Relaxed structures from a DFT study of Mg in place of Ti paired with a vacancy of O at the head-to-tail 90° domain wall on (101) in tetragonal PbTiO3

They can include metastable forms and reference structures, such as a clean host or a free molecule. Learned potentials proposed many of the starting structures, and made any amorphous part.

The defect with the wall at one place (MgO155Pb52Ti51), relaxed in r2SCAN+rVV10:
259
Lattice="5.7218 7.7498 0 -5.7218 7.7498 0 2.3966 -0.0001 37.0891" pbc="T T T"
O 1.098 1.938 0.396
O 1.098 5.813 0.396
O 1.098 9.688 0.396
O 1.098 13.563 0.395
O -1.753 5.813 0.452
O 3.968 5.813 0.453
O -1.754 9.688 0.453
O 3.968 9.688 0.453
O -0.296 3.875 1.821
O -0.296 7.751 1.821
O 5.427 7.75 1.821
O -0.295 11.625 1.821
Ti -0.495 1.937 2.06
Ti -0.495 5.813 2.06
Ti -0.495 9.688 2.061
Ti -0.495 13.563 2.06
Pb 2.259 3.875 2.181
Pb 2.259 7.75 2.181
Pb -3.461 7.751 2.18
Pb 2.26 11.624 2.18
O 1.054 1.939 3.248
O 1.054 5.813 3.249
O 1.054 9.687 3.248
O 1.056 13.563 3.246
O -1.807 5.813 3.265
O 3.919 5.813 3.269
O -1.805 9.69 3.268
O 3.917 9.686 3.268
O 2.379 3.876 4.667
O 2.379 7.749 4.667
O -3.342 7.751 4.665
O 2.38 11.624 4.665
Ti -3.597 5.813 4.915
Ti 2.121 5.813 4.919
Ti -3.598 9.688 4.918
Ti 2.123 9.687 4.918
Pb -0.858 3.873 5.021
Pb 4.862 7.749 5.021
Pb -0.858 7.752 5.021
Pb -0.86 11.626 5.021
O 0.823 1.937 6.11
O -2.029 5.813 6.097
O 0.82 5.813 6.11
O 3.686 5.813 6.109
O -2.032 9.689 6.104
O 0.823 9.689 6.11
O 3.69 9.687 6.104
O 0.824 13.563 6.105
O -0.716 3.874 7.525
O -0.716 7.751 7.525
O 5.006 7.75 7.528
O -0.716 11.625 7.528
Ti -0.978 5.813 7.767
Ti 4.736 5.813 7.775
Ti -0.982 9.691 7.774
Ti 4.74 9.684 7.774
Pb 1.76 3.878 7.888
Pb 1.76 7.748 7.888
Pb -3.961 7.752 7.871
Pb 1.76 11.623 7.872
O 0.598 13.563 8.94
O 0.596 1.946 8.956
O -2.28 5.812 8.953
O 0.599 5.813 8.955
O 3.453 5.813 8.985
O -2.279 9.688 8.97
O 0.596 9.679 8.956
O 3.443 9.687 8.97
O 1.913 3.878 10.391
O 1.912 7.747 10.391
O -3.818 7.755 10.371
O 1.904 11.62 10.371
Ti 1.654 1.933 10.619
Ti 1.644 5.813 10.634
Ti 1.654 9.693 10.619
Ti 1.631 13.562 10.604
Pb -1.333 3.858 10.716
Pb -1.333 7.767 10.716
Pb 4.389 7.728 10.78
Pb -1.333 11.647 10.78
O 0.36 1.963 11.826
O -2.512 5.813 11.772
O 0.338 5.813 11.812
O -2.503 9.694 11.816
O 0.359 9.662 11.826
O 3.219 9.681 11.816
O 0.342 13.563 11.799
O 3.204 5.813 11.858
O -1.194 3.884 13.201
O -1.194 7.741 13.201
O 4.517 7.757 13.268
O -1.205 11.618 13.269
Ti -1.515 5.813 13.415
Pb 1.301 3.791 13.519
Pb 1.301 7.834 13.52
Ti -1.449 9.675 13.496
Ti 4.273 9.7 13.496
Ti 4.232 5.813 13.568
Pb -4.435 7.729 13.632
Pb 1.286 11.647 13.632
O -2.798 5.813 14.613
O 0.064 5.813 14.64
O 0.14 2.008 14.662
O 0.14 9.618 14.663
O -2.758 9.686 14.677
O 2.964 9.689 14.677
O 0.107 13.563 14.655
O 2.961 5.813 14.793
Ti 1.09 5.813 16.116
O -4.335 7.754 16.069
O 1.387 11.622 16.069
O 1.558 3.943 16.188
O 1.558 7.683 16.188
Ti 1.249 1.971 16.358
Ti 1.249 9.654 16.358
Ti 1.162 13.563 16.375
Pb -1.792 3.899 16.54
Pb -1.792 7.726 16.54
Pb 4.1 7.903 16.509
Pb -1.622 11.472 16.509
O -0.108 1.955 17.491
O -3 5.813 17.526
O -0.02 5.813 17.509
O -2.946 9.63 17.503
O -0.108 9.671 17.491
O 2.775 9.746 17.503
O -0.199 13.563 17.497
O 3.981 3.855 18.867
O -1.655 7.749 18.948
O 3.982 7.772 18.868
O 4.066 11.627 18.948
Ti -1.868 5.813 19.263
Ti -1.877 9.721 19.27
Ti 3.844 9.655 19.271
Pb 0.9 3.905 19.374
Mg 3.974 5.813 19.375
Pb 0.899 7.721 19.374
Pb 6.588 7.729 19.408
Pb 0.866 11.647 19.408
O 2.499 1.966 20.435
O -0.376 5.813 20.403
O 5.376 9.635 20.396
O -0.346 9.741 20.396
O 2.499 9.661 20.435
O 2.325 5.813 20.484
O 5.563 5.813 20.498
O 2.559 13.563 20.463
O 0.973 3.855 21.826
O 0.974 7.772 21.826
O 6.82 7.764 21.846
O 1.098 11.612 21.846
Ti 1.13 5.813 21.977
Ti 1.006 1.934 22.106
Ti 1.006 9.692 22.106
Ti 0.973 13.563 22.094
Pb 3.818 3.833 22.225
Pb -1.863 7.671 22.204
Pb 3.817 7.792 22.225
Pb 3.859 11.705 22.204
O 2.448 1.997 23.251
O -0.456 5.813 23.263
O 2.448 5.813 23.263
O 5.323 5.814 23.318
O 2.448 9.63 23.251
O 5.296 9.648 23.286
O -0.426 9.728 23.286
O 2.49 13.563 23.254
O 3.899 3.886 24.666
O 3.899 7.741 24.666
O -1.819 7.767 24.666
O 3.903 11.609 24.666
Ti -1.567 5.813 24.863
Ti 4.119 5.813 24.937
Ti -1.604 9.691 24.93
Ti 4.118 9.686 24.93
Pb 1.351 3.888 25.026
Pb 1.351 7.738 25.026
Pb 7.101 7.728 25.036
Pb 1.379 11.648 25.036
O 2.569 1.948 26.105
O -0.283 5.814 26.102
O 2.569 5.813 26.11
O 5.431 5.814 26.132
O -0.292 9.689 26.121
O 2.569 9.68 26.105
O 5.43 9.688 26.121
O 2.563 13.563 26.096
O 1.247 3.878 27.525
O 1.247 7.749 27.525
O 6.976 7.753 27.525
O 1.254 11.624 27.525
Ti 1.509 1.941 27.774
Ti 1.509 5.813 27.778
Ti 1.509 9.685 27.774
Ti 1.52 13.563 27.765
Pb 4.495 3.877 27.89
Pb -1.233 7.744 27.878
Pb 4.495 7.75 27.89
Pb 4.489 11.633 27.878
O 2.81 1.941 28.967
O -0.062 5.813 28.956
O 2.81 5.813 28.97
O 5.667 5.813 28.962
O -0.059 9.688 28.958
O 2.809 9.686 28.967
O 5.663 9.689 28.958
O 2.817 13.563 28.963
O 4.357 3.876 30.387
O -1.367 7.75 30.383
O 4.357 7.751 30.387
O 4.355 11.626 30.383
Ti -1.103 5.813 30.631
Ti 4.625 5.813 30.631
Ti -1.101 9.686 30.631
Ti 4.621 9.69 30.631
Pb 1.884 3.876 30.74
Pb 1.884 7.75 30.74
Pb 7.604 7.751 30.736
Pb 1.883 11.625 30.736
O 3.045 1.938 31.813
O 0.2 5.813 31.821
O 3.047 5.813 31.814
O 5.924 5.813 31.825
O 0.201 9.687 31.822
O 3.045 9.689 31.813
O 5.922 9.69 31.822
O 3.045 13.563 31.811
O 1.74 3.876 33.241
O 1.74 7.751 33.241
O 7.461 7.751 33.239
O 1.739 11.626 33.239
Ti 1.991 1.938 33.486
Ti 1.992 5.813 33.486
Ti 1.991 9.688 33.486
Ti 1.989 13.563 33.485
Pb 4.981 3.875 33.588
Pb -0.74 7.75 33.589
Pb 4.981 7.751 33.588
Pb 4.982 11.626 33.589
O 3.299 1.938 34.682
O 0.421 5.813 34.663
O 3.299 5.813 34.683
O 6.143 5.813 34.664
O 0.421 9.688 34.664
O 3.299 9.688 34.682
O 6.143 9.688 34.664
O 3.298 13.563 34.68
O 4.822 3.876 36.075
O -0.9 7.751 36.075
O 4.821 7.75 36.075
O 4.822 11.625 36.075
Ti -0.714 5.813 36.337
Ti 5.007 5.813 36.338
Ti -0.715 9.688 36.338
Ti 5.007 9.688 36.338
Pb 2.269 3.875 36.411
Pb 7.991 7.75 36.411
Pb 2.269 7.75 36.411
Pb 2.269 11.626 36.411

The defect with the wall at one place (MgO155Pb52Ti51), relaxed in r2SCAN+rVV10:
259
Lattice="5.7218 7.7498 0 -5.7218 7.7498 0 2.1353 -0.0001 37.0891" pbc="T T T"
O 1.101 1.938 0.39
O -1.751 5.813 0.447
O 1.101 5.813 0.39
O 3.971 5.813 0.448
O -1.751 9.688 0.447
O 1.101 9.688 0.39
O 3.971 9.688 0.447
O 1.101 13.563 0.389
O -0.296 3.875 1.815
O -0.296 7.75 1.815
O 5.427 7.75 1.815
O -0.295 11.625 1.815
Ti -0.494 1.938 2.057
Ti -0.495 5.813 2.057
Ti -0.494 9.688 2.057
Ti -0.494 13.563 2.057
Pb 2.263 3.876 2.18
Pb -3.458 7.751 2.18
Pb 2.263 7.75 2.18
Pb 2.264 11.625 2.18
O 1.053 1.939 3.244
O 1.052 5.813 3.245
O 1.053 9.687 3.244
O 1.055 13.563 3.241
O -1.808 5.813 3.26
O 3.917 5.813 3.264
O -1.806 9.69 3.262
O 3.916 9.686 3.262
O 2.372 3.876 4.664
O 2.372 7.749 4.663
O -3.349 7.752 4.662
O 2.373 11.624 4.662
Ti -3.605 5.813 4.914
Ti 2.113 5.813 4.919
Ti -3.607 9.689 4.918
Ti 2.115 9.687 4.918
Pb -0.864 3.873 5.023
Pb 4.856 7.75 5.022
Pb -0.865 7.753 5.023
Pb -0.866 11.626 5.022
O 0.813 1.937 6.107
O -2.039 5.813 6.095
O 0.811 5.813 6.107
O 3.677 5.813 6.106
O -2.042 9.689 6.102
O 0.813 9.689 6.107
O 3.68 9.687 6.102
O 0.814 13.563 6.102
O -0.733 3.874 7.524
O -0.733 7.752 7.524
O 4.99 7.751 7.527
O -0.732 11.625 7.527
Ti -0.996 5.813 7.769
Ti 4.718 5.813 7.776
Ti -1 9.691 7.776
Ti 4.722 9.684 7.776
Pb 1.742 3.879 7.892
Pb 1.742 7.747 7.892
Pb -3.978 7.753 7.874
Pb 1.744 11.623 7.874
O 0.579 13.563 8.938
O 0.576 1.947 8.956
O -2.301 5.813 8.951
O 0.578 5.813 8.956
O 3.433 5.813 8.984
O -2.3 9.689 8.968
O 0.576 9.679 8.956
O 3.422 9.687 8.968
O 1.886 3.879 10.392
O 1.886 7.747 10.392
O -3.844 7.755 10.371
O 1.878 11.621 10.371
Ti 1.627 1.933 10.623
Ti 1.616 5.813 10.64
Ti 1.627 9.693 10.623
Ti 1.604 13.563 10.606
Pb -1.36 3.858 10.72
Pb -1.36 7.768 10.721
Pb 4.361 7.728 10.784
Pb -1.36 11.648 10.784
O 0.331 1.963 11.828
O -2.54 5.813 11.771
O 0.307 5.813 11.815
O -2.531 9.694 11.816
O 0.331 9.663 11.828
O 3.191 9.681 11.816
O 0.313 13.563 11.798
O 3.174 5.813 11.861
O -1.228 3.884 13.204
O -1.228 7.742 13.204
O 4.481 7.757 13.271
O -1.242 11.619 13.271
Ti -1.549 5.813 13.418
Pb 1.267 3.788 13.527
Pb 1.267 7.838 13.528
Ti -1.483 9.676 13.501
Ti 4.238 9.7 13.501
Ti 4.195 5.813 13.574
Pb -4.469 7.729 13.636
Pb 1.252 11.647 13.636
O -2.836 5.813 14.611
O 0.024 5.813 14.649
O 0.103 2.006 14.667
O 0.103 9.62 14.667
O -2.796 9.686 14.676
O 2.926 9.69 14.676
O 0.07 13.563 14.659
O 2.921 5.813 14.797
Ti 1.062 5.813 16.117
O -4.367 7.753 16.07
O 1.355 11.623 16.07
O 1.52 3.939 16.188
O 1.519 7.687 16.188
Ti 1.216 1.97 16.364
Ti 1.216 9.656 16.365
Ti 1.133 13.563 16.376
Pb -1.816 3.9 16.545
Pb -1.816 7.726 16.544
Pb 4.072 7.903 16.516
Pb -1.651 11.473 16.516
O -0.142 1.943 17.496
O -3.026 5.813 17.522
O -0.034 5.813 17.521
O -2.977 9.626 17.5
O -0.142 9.682 17.497
O 2.745 9.749 17.5
O -0.225 13.563 17.502
O -1.69 3.881 18.948
O -1.689 7.745 18.948
O 3.942 7.773 18.871
O -1.78 11.603 18.871
Ti -1.911 5.813 19.263
Ti -1.907 9.708 19.266
Ti 3.815 9.668 19.266
Pb 0.907 3.945 19.393
Mg 3.91 5.813 19.389
Pb 0.906 7.682 19.393
Pb 6.541 7.731 19.413
Pb 0.819 11.646 19.413
O 2.47 1.948 20.415
O -0.42 5.813 20.424
O 5.34 9.63 20.424
O -0.382 9.746 20.423
O 2.469 9.678 20.415
O 2.507 13.563 20.442
O 2.253 5.812 20.471
O -0.225 13.563 20.507
O 0.94 3.848 21.84
O 0.94 7.777 21.839
O 6.759 7.756 21.86
O 1.037 11.62 21.86
Ti 0.887 5.813 22.039
Ti 0.807 1.924 22.121
Ti 0.808 9.703 22.121
Ti 0.801 13.563 22.124
Pb 3.527 3.868 22.195
Pb -2.139 7.714 22.198
Pb 3.527 7.759 22.195
Pb 3.583 11.663 22.198
O 2.336 1.972 23.245
O 2.336 9.654 23.245
O -0.537 5.813 23.291
O 2.325 5.813 23.26
O 5.196 5.813 23.345
O -0.539 9.721 23.319
O 5.183 9.655 23.319
O 2.384 13.563 23.255
O 3.715 3.885 24.669
O 3.715 7.741 24.669
O -1.991 7.763 24.667
O 3.73 11.613 24.667
Ti -1.824 5.813 24.872
Ti 3.876 5.813 24.932
Ti -1.855 9.698 24.924
Ti 3.867 9.678 24.925
Pb 1.067 3.89 25.034
Pb 1.067 7.738 25.034
Pb 6.821 7.741 25.048
Pb 1.099 11.636 25.048
O 2.346 1.94 26.104
O -0.502 5.813 26.1
O 2.344 5.813 26.108
O 5.21 5.813 26.132
O -0.515 9.696 26.117
O 2.346 9.687 26.104
O 5.207 9.68 26.117
O 2.353 13.563 26.096
O 1.007 3.876 27.512
O 1.007 7.751 27.512
O 6.737 7.751 27.515
O 1.015 11.625 27.515
Ti 1.255 1.942 27.77
Ti 1.255 5.813 27.77
Ti 1.255 9.685 27.77
Ti 1.266 13.563 27.762
Pb 4.236 3.878 27.879
Pb -1.492 7.747 27.869
Pb 4.236 7.749 27.879
Pb 4.229 11.63 27.869
O -0.308 5.813 28.948
O 2.561 1.941 28.959
O 2.56 5.813 28.96
O 5.423 5.813 28.957
O -0.305 9.689 28.953
O 2.561 9.685 28.959
O 5.417 9.687 28.953
O 2.568 13.563 28.957
O 4.105 3.876 30.378
O -1.619 7.751 30.373
O 4.105 7.75 30.378
O 4.103 11.625 30.373
Ti -1.358 5.813 30.623
Ti 4.37 5.813 30.625
Ti -1.356 9.687 30.625
Ti 4.366 9.689 30.625
Pb 1.628 3.877 30.735
Pb 1.628 7.749 30.735
Pb 7.349 7.751 30.733
Pb 1.627 11.625 30.733
O 2.791 1.937 31.806
O -0.055 5.813 31.812
O 2.792 5.813 31.807
O 5.669 5.813 31.819
O -0.054 9.687 31.815
O 2.791 9.689 31.806
O 5.668 9.689 31.816
O 2.791 13.563 31.804
O 1.485 3.876 33.233
O 1.485 7.75 33.233
O 7.206 7.75 33.232
O 1.484 11.625 33.232
Ti 1.734 1.938 33.48
Ti 1.736 5.813 33.48
Ti 1.734 9.688 33.48
Ti 1.733 13.563 33.48
Pb 4.725 3.875 33.584
Pb -0.997 7.75 33.584
Pb 4.725 7.751 33.584
Pb 4.725 11.626 33.584
O 3.043 1.938 34.675
O 0.165 5.813 34.656
O 3.043 5.813 34.676
O 5.888 5.813 34.658
O 0.165 9.688 34.657
O 3.043 9.688 34.675
O 5.887 9.688 34.657
O 3.043 13.563 34.674
O 4.565 3.875 36.068
O -1.157 7.75 36.067
O 4.565 7.75 36.068
O 4.565 11.625 36.067
Ti -0.972 5.813 36.332
Ti 4.749 5.813 36.333
Ti -0.972 9.688 36.333
Ti 4.75 9.688 36.333
Pb 2.011 3.875 36.409
Pb 2.011 7.75 36.409
Pb 7.734 7.75 36.409
Pb 2.012 11.625 36.409

The defect with the wall at one place (MgO155Pb52Ti51), relaxed in r2SCAN+rVV10:
259
Lattice="5.7218 7.7498 0 -5.7218 7.7498 0 3.3436 -0.0001 37.0891" pbc="T T T"
O -4.205 5.813 0.397
O 1.518 5.813 0.399
O -4.204 9.688 0.399
O 1.518 9.688 0.399
O -1.335 1.938 0.457
O -1.335 5.813 0.456
O -1.335 9.688 0.457
O -1.335 13.563 0.457
O 0.12 3.876 1.823
O 0.12 7.75 1.823
O 5.843 7.751 1.823
O 0.121 11.625 1.823
Ti -0.078 1.938 2.063
Ti -0.079 5.813 2.063
Ti -0.078 9.688 2.063
Ti -0.078 13.563 2.062
Pb 2.678 3.876 2.183
Pb -3.043 7.751 2.183
Pb 2.678 7.75 2.183
Pb 2.679 11.624 2.183
O 1.469 1.939 3.25
O 1.469 9.687 3.25
O 1.471 13.563 3.247
O -1.391 5.813 3.269
O 1.468 5.813 3.251
O 4.334 5.813 3.271
O -1.389 9.69 3.27
O 4.332 9.686 3.27
O 2.786 3.876 4.67
O 2.786 7.75 4.67
O -2.936 7.752 4.669
O 2.786 11.624 4.669
Ti -3.193 5.813 4.918
Ti 2.524 5.813 4.923
Ti -3.195 9.689 4.922
Ti 2.526 9.687 4.922
Pb -0.455 3.875 5.026
Pb -0.455 7.751 5.026
Pb 5.266 7.75 5.022
Pb -0.456 11.625 5.022
O 1.224 1.938 6.111
O -1.629 5.813 6.105
O 1.224 5.813 6.114
O 4.088 5.813 6.11
O -1.631 9.688 6.108
O 1.224 9.688 6.111
O 4.091 9.688 6.108
O 1.225 13.563 6.105
O -0.324 3.875 7.534
O -0.324 7.751 7.534
O 5.399 7.751 7.532
O -0.323 11.625 7.532
Ti -0.593 1.935 7.78
Ti -0.59 5.813 7.78
Ti -0.593 9.691 7.78
Ti -0.597 13.563 7.777
Pb 2.147 3.883 7.894
Pb 2.146 7.743 7.894
Pb -3.573 7.754 7.87
Pb 2.149 11.622 7.87
O 0.989 13.563 8.939
O 0.986 1.944 8.957
O -1.892 5.813 8.966
O 0.987 5.813 8.963
O 3.84 5.813 8.985
O -1.892 9.687 8.975
O 0.986 9.682 8.957
O 3.83 9.689 8.975
O 2.289 3.878 10.399
O 2.289 7.749 10.4
O -3.434 7.752 10.373
O 2.288 11.624 10.373
Ti 2.04 1.93 10.619
Ti 2.04 9.696 10.619
Ti 2.013 13.563 10.602
Pb -0.953 3.85 10.725
Ti 2.024 5.813 10.653
Pb -0.953 7.776 10.725
Pb 4.766 7.727 10.782
Pb -0.956 11.649 10.782
O 0.736 1.963 11.823
O -2.137 5.813 11.802
O 0.713 5.813 11.831
O -2.125 9.685 11.821
O 0.736 9.664 11.823
O 3.597 9.691 11.821
O 0.712 13.563 11.785
O 3.582 5.813 11.857
O -0.805 3.89 13.217
O -0.805 7.736 13.217
O 4.883 7.758 13.257
O -0.839 11.618 13.257
Ti -1.114 5.813 13.417
Pb 1.702 3.753 13.496
Pb 1.702 7.873 13.496
Ti -1.046 9.684 13.517
Ti 4.676 9.691 13.517
Ti 4.645 5.813 13.576
Pb -4.03 7.734 13.611
Pb 1.692 11.642 13.611
O 0.508 1.984 14.643
O -2.397 5.813 14.64
O 0.508 9.642 14.643
O 0.506 13.563 14.623
O 0.493 5.813 14.666
O -2.394 9.676 14.688
O 3.328 9.7 14.688
O 3.37 5.813 14.822
Ti 1.647 5.813 16.036
O -3.894 7.759 16.04
O 1.828 11.617 16.04
O 1.974 3.921 16.134
O 1.974 7.705 16.134
Ti 1.948 1.994 16.346
Ti 1.948 9.632 16.346
Ti 1.887 13.563 16.343
Pb -1.021 3.844 16.542
Pb -1.021 7.782 16.542
Pb 4.971 7.824 16.517
Pb -0.751 11.552 16.517
O 0.453 1.956 17.491
O -2.409 5.813 17.482
O 0.533 5.813 17.513
O -2.393 9.622 17.489
O 0.453 9.67 17.491
O 3.329 9.754 17.49
O 0.435 13.563 17.469
O -0.881 3.885 18.915
O -0.881 7.741 18.915
O 4.784 7.801 18.878
O -0.938 11.575 18.878
Ti -0.636 5.813 19.219
Ti -0.687 9.706 19.233
Ti 5.035 9.67 19.233
Mg 5.16 5.813 19.303
Pb 2.332 3.854 19.39
Pb -3.483 7.677 19.412
Pb 2.332 7.771 19.39
Pb 2.239 11.699 19.412
O 0.655 1.905 20.385
O -2.136 5.813 20.409
O 0.657 5.813 20.41
O 3.432 5.813 20.381
O -2.217 9.691 20.401
O 0.655 9.721 20.385
O 3.505 9.685 20.401
O 0.903 13.563 20.578
O 2.172 3.868 21.806
O 2.172 7.759 21.806
O -3.474 7.777 21.863
O 2.248 11.599 21.863
Ti 2.463 5.813 22.027
Ti 2.446 1.947 22.11
Ti 2.446 9.679 22.11
Ti 2.399 13.563 22.053
Pb -0.332 3.904 22.203
Pb -0.332 7.722 22.203
Pb 5.443 7.705 22.184
Pb -0.278 11.67 22.184
O 0.863 5.813 23.246
O 3.765 5.813 23.232
O 0.881 1.933 23.264
O -1.962 5.813 23.26
O -1.964 9.722 23.285
O 0.881 9.694 23.264
O 3.757 9.654 23.285
O 0.91 13.563 23.32
O -0.452 3.869 24.676
O 5.282 7.742 24.69
O -0.452 7.757 24.676
O -0.44 11.634 24.69
Ti -0.192 5.813 24.907
Ti -0.19 9.697 24.927
Ti 5.532 9.679 24.927
Pb 2.789 3.882 25.043
Ti 5.54 5.813 24.959
Pb -2.925 7.734 25.032
Pb 2.789 7.744 25.043
Pb 2.797 11.642 25.032
O 1.106 1.942 26.125
O -1.769 5.813 26.107
O 1.101 5.813 26.112
O 3.954 5.813 26.113
O -1.763 9.694 26.113
O 1.106 9.684 26.125
O 3.959 9.682 26.113
O 1.111 13.563 26.159
O 2.64 3.878 27.535
O 2.64 7.748 27.535
O -3.076 7.752 27.54
O 2.646 11.624 27.54
Ti 2.906 1.937 27.778
Ti 2.902 5.813 27.788
Ti 2.906 9.689 27.778
Ti 2.903 13.563 27.782
Pb 0.164 3.877 27.887
Pb 0.164 7.75 27.887
Pb 5.889 7.756 27.899
Pb 0.167 11.621 27.899
O 1.33 1.94 28.965
O -1.518 5.813 28.975
O 1.328 5.813 28.964
O 4.203 5.813 28.979
O -1.52 9.691 28.976
O 1.33 9.686 28.965
O 4.202 9.686 28.976
O 1.335 13.563 28.975
O 0.017 3.876 30.39
O 0.017 7.75 30.39
O 5.741 7.751 30.395
O 0.019 11.625 30.395
Ti 0.278 5.813 30.636
Ti 6.004 5.813 30.64
Ti 0.282 9.686 30.636
Ti 6.003 9.69 30.636
Pb 3.265 3.874 30.745
Pb -2.457 7.751 30.742
Pb 3.265 7.752 30.745
Pb 3.265 11.625 30.742
O 1.582 1.94 31.829
O -1.297 5.813 31.818
O 1.58 5.813 31.828
O 4.426 5.813 31.821
O -1.296 9.687 31.819
O 1.582 9.686 31.829
O 4.426 9.689 31.819
O 1.582 13.563 31.834
O 3.115 3.876 33.245
O -2.608 7.751 33.245
O 3.115 7.75 33.245
O 3.114 11.625 33.245
Ti 3.365 1.938 33.489
Ti 3.365 5.813 33.49
Ti 3.365 9.688 33.489
Ti 3.363 13.563 33.489
Pb 0.634 3.876 33.592
Pb 0.634 7.75 33.592
Pb 6.356 7.751 33.592
Pb 0.634 11.625 33.592
O 1.794 1.938 34.668
O -1.051 5.813 34.685
O 1.793 5.813 34.668
O 4.671 5.813 34.688
O -1.051 9.688 34.687
O 1.794 9.688 34.668
O 4.671 9.688 34.687
O 1.794 13.563 34.669
O 0.467 3.876 36.078
O 0.467 7.751 36.078
O 6.189 7.751 36.078
O 0.467 11.625 36.078
Ti 0.654 5.813 36.34
Ti 6.376 5.813 36.34
Ti 0.654 9.688 36.34
Ti 6.376 9.688 36.34
Pb 3.64 3.875 36.414
Pb -2.081 7.75 36.413
Pb 3.64 7.75 36.414
Pb 3.641 11.626 36.413
